Relaxed crystal structures

TiFeNi4Al2 (P4/mmm), relaxed in r2SCAN:
{"group": "P4/mmm", "cell": {"a": 4.119, "c": 5.686}, "sites": [["Ti", "1a", 0, 0, 0], ["Fe", "1d", 0.5, 0.5, 0.5], ["Al", "1c", 0.5, 0.5, 0], ["Al", "1b", 0, 0, 0.5], ["Ni", "4i", 0, 0.5, 0.2559]]}

TiFe3Co8Ge4 (Pm-3m), relaxed in r2SCAN:
{"group": "Pm-3m", "cell": {"a": 5.731}, "sites": [["Ti", "1a", 0, 0, 0], ["Fe", "3c", 0, 0.5, 0.5], ["Ge", "1b", 0.5, 0.5, 0.5], ["Ge", "3d", 0.5, 0, 0], ["Co", "8g", 0.2529, 0.2529, 0.2529]]}

TiMnFe2Ni4Sb4 (P-42m), relaxed in r2SCAN:
{"group": "P-42m", "cell": {"a": 5.873, "c": 5.877}, "sites": [["Ti", "1a", 0, 0, 0], ["Mn", "1d", 0.5, 0.5, 0], ["Fe", "2f", 0.5, 0, 0.5], ["Sb", "1b", 0.5, 0.5, 0.5], ["Sb", "1c", 0, 0, 0.5], ["Sb", "2e", 0.5, 0, 0], ["Ni", "4n", 0.244, 0.244, 0.2504]]}

TiFe2Ni8Ga4Ge (P4/mmm), relaxed in r2SCAN:
{"group": "P4/mmm", "cell": {"a": 5.849, "c": 5.58}, "sites": [["Ti", "1a", 0, 0, 0], ["Ge", "1b", 0, 0, 0.5], ["Ga", "1c", 0.5, 0.5, 0], ["Ga", "1d", 0.5, 0.5, 0.5], ["Fe", "2e", 0, 0.5, 0.5], ["Ga", "2f", 0, 0.5, 0], ["Ni", "8r", 0.2481, 0.2481, 0.2561]]}

NbFe2Ni8Ga5 (P4/mmm), relaxed in r2SCAN:
{"group": "P4/mmm", "cell": {"a": 5.876, "c": 5.619}, "sites": [["Nb", "1a", 0, 0, 0], ["Ga", "1b", 0, 0, 0.5], ["Ga", "1c", 0.5, 0.5, 0], ["Ga", "1d", 0.5, 0.5, 0.5], ["Fe", "2e", 0, 0.5, 0.5], ["Ga", "2f", 0, 0.5, 0], ["Ni", "8r", 0.2518, 0.2518, 0.2566]]}

NbFe10Co16Ni8Ga13 (Pmm2), relaxed in r2SCAN:
{"group": "Pmm2", "cell": {"a": 8.058, "b": 5.813, "c": 12.139}, "sites": [["Nb", "1a", 0, 0, 0.0009], ["Ga", "1b", 0, 0.5, 0.0016], ["Ga", "1c", 0.5, 0, 0.0012], ["Ga", "1d", 0.5, 0.5, 0.0026], ["Ni", "4i", 0.2558, 0.2521, -0.0006], ["Ga", "2e", 0.249, 0, 0.1726], ["Ga", "2f", 0.2497, 0.5, 0.1739], ["Co", "2g", 0, 0.2518, 0.1704], ["Co", "2h", 0.5, 0.2494, 0.1697], ["Fe", "1a", 0, 0, 0.3337], ["Fe", "1b", 0, 0.5, 0.3357], ["Fe", "1c", 0.5, 0, 0.3327], ["Fe", "1d", 0.5, 0.5, 0.333], ["Co", "4i", 0.25, 0.2505, 0.3405], ["Fe", "2e", 0.2504, 0, 0.4997], ["Fe", "2f", 0.2508, 0.5, 0.5016], ["Co", "2g", 0, 0.2446, 0.4977], ["Co", "2h", 0.5, 0.2456, 0.4977], ["Fe", "1a", 0, 0, 0.6632], ["Fe", "1c", 0.5, 0, 0.6642], ["Ga", "1b", 0, 0.5, 0.6596], ["Ga", "1d", 0.5, 0.5, 0.6625], ["Co", "4i", 0.2506, 0.2444, 0.6637], ["Ga", "2e", 0.2483, 0, 0.8298], ["Ga", "2f", 0.251, 0.5, 0.8316], ["Ni", "2g", 0, 0.2567, 0.8296], ["Ni", "2h", 0.5, 0.2508, 0.8338]]}

NbFe10Co18Ni4Cu2Ga13 (Pm), relaxed in r2SCAN:
{"group": "Pm", "cell": {"a": 5.785, "b": 8.097, "c": 12.192, "beta": 89.98}, "sites": [["Nb", "1a", 0.0046, 0, -0.0001], ["Ga", "1a", 0.5006, 0, 0.0009], ["Ga", "1b", 0.0069, 0.5, 0.0004], ["Ga", "1b", 0.4925, 0.5, 0.001], ["Ni", "2c", 0.2533, 0.2541, -0.0004], ["Cu", "2c", 0.7416, 0.2601, 0.0015], ["Ga", "2c", 0.0019, 0.248, 0.1741], ["Ga", "2c", 0.4971, 0.2501, 0.1773], ["Co", "1a", 0.2551, 0, 0.1719], ["Co", "1a", 0.7479, 0, 0.1712], ["Co", "1b", 0.2492, 0.5, 0.1701], ["Co", "1b", 0.7489, 0.5, 0.1695], ["Fe", "1a", 0, 0, 0.3345], ["Fe", "1a", 0.5005, 0, 0.3369], ["Fe", "1b", -0.0007, 0.5, 0.3325], ["Fe", "1b", 0.4997, 0.5, 0.3334], ["Co", "2c", 0.2496, 0.2499, 0.3415], ["Co", "2c", 0.7498, 0.2499, 0.3408], ["Fe", "2c", -0.0007, 0.2499, 0.4999], ["Fe", "2c", 0.4998, 0.2506, 0.5016], ["Co", "1a", 0.2444, 0, 0.4979], ["Co", "1a", 0.7553, 0, 0.4978], ["Co", "1b", 0.2452, 0.5, 0.4968], ["Co", "1b", 0.7538, 0.5, 0.4967], ["Fe", "1a", 0.0001, 0, 0.6666], ["Fe", "1b", -0.0014, 0.5, 0.6633], ["Ga", "1a", 0.5005, 0, 0.6605], ["Ga", "1b", 0.5003, 0.5, 0.6611], ["Co", "2c", 0.2439, 0.2515, 0.6608], ["Co", "2c", 0.7553, 0.2511, 0.6614], ["Ga", "2c", 0.001, 0.2483, 0.8275], ["Ga", "2c", 0.4978, 0.2487, 0.8271], ["Co", "1a", 0.2549, 0, 0.8311], ["Co", "1a", 0.7489, 0, 0.832], ["Ni", "1b", 0.2518, 0.5, 0.8313], ["Ni", "1b", 0.7465, 0.5, 0.8322]]}

TiFe14Co26Ni4Cu2Ga16Ge (Pm), relaxed in r2SCAN:
{"group": "Pm", "cell": {"a": 5.758, "b": 8.052, "c": 16.127, "beta": 90}, "sites": [["Ti", "1a", 0.0049, 0, 0.0007], ["Ga", "1a", 0.4975, 0, 0.002], ["Ge", "1b", 0.0067, 0.5, 0.0006], ["Ga", "1b", 0.4953, 0.5, 0.0027], ["Ni", "2c", 0.2473, 0.2532, -0.0008], ["Cu", "2c", 0.7445, 0.2535, 0.0004], ["Ga", "2c", 0.0018, 0.2452, 0.1303], ["Fe", "2c", 0.4988, 0.2503, 0.1312], ["Co", "1a", 0.2551, 0, 0.1269], ["Co", "1a", 0.7461, 0, 0.1266], ["Co", "1b", 0.2474, 0.5, 0.1241], ["Co", "1b", 0.7512, 0.5, 0.1232], ["Fe", "1a", 0.0001, 0, 0.2532], ["Fe", "1b", -0.0002, 0.5, 0.2516], ["Ga", "1a", 0.5004, 0, 0.2543], ["Ga", "1b", 0.5003, 0.5, 0.2513], ["Co", "2c", 0.2512, 0.2502, 0.2516], ["Co", "2c", 0.7491, 0.2502, 0.2513], ["Ga", "2c", 0, 0.2503, 0.376], ["Fe", "2c", 0.5001, 0.2504, 0.3764], ["Co", "1a", 0.2485, 0, 0.3762], ["Co", "1a", 0.7517, 0, 0.3762], ["Co", "1b", 0.2494, 0.5, 0.3753], ["Co", "1b", 0.7506, 0.5, 0.3753], ["Fe", "1a", 0, 0, 0.5001], ["Fe", "1b", 0.0002, 0.5, 0.4994], ["Ga", "1a", 0.5001, 0, 0.4996], ["Ga", "1b", 0.4999, 0.5, 0.4991], ["Co", "2c", 0.2503, 0.25, 0.4996], ["Co", "2c", 0.7499, 0.2501, 0.4996], ["Ga", "2c", 0, 0.2496, 0.6224], ["Fe", "2c", 0.5, 0.2497, 0.6219], ["Co", "1a", 0.2541, 0, 0.6264], ["Co", "1a", 0.7461, 0, 0.6265], ["Co", "1b", 0.2546, 0.5, 0.6263], ["Co", "1b", 0.7457, 0.5, 0.6261], ["Fe", "1a", 0.0004, 0, 0.7477], ["Fe", "1a", 0.4999, 0, 0.748], ["Fe", "1b", -0.0015, 0.5, 0.7454], ["Fe", "1b", 0.5018, 0.5, 0.7479], ["Co", "2c", 0.2537, 0.2517, 0.7464], ["Co", "2c", 0.7465, 0.251, 0.7466], ["Ga", "2c", 0.0004, 0.2442, 0.869], ["Ga", "2c", 0.4988, 0.2508, 0.8689], ["Co", "1a", 0.2538, 0, 0.8738], ["Co", "1a", 0.7478, 0, 0.8741], ["Ni", "1b", 0.2453, 0.5, 0.8751], ["Ni", "1b", 0.7562, 0.5, 0.8766]]}
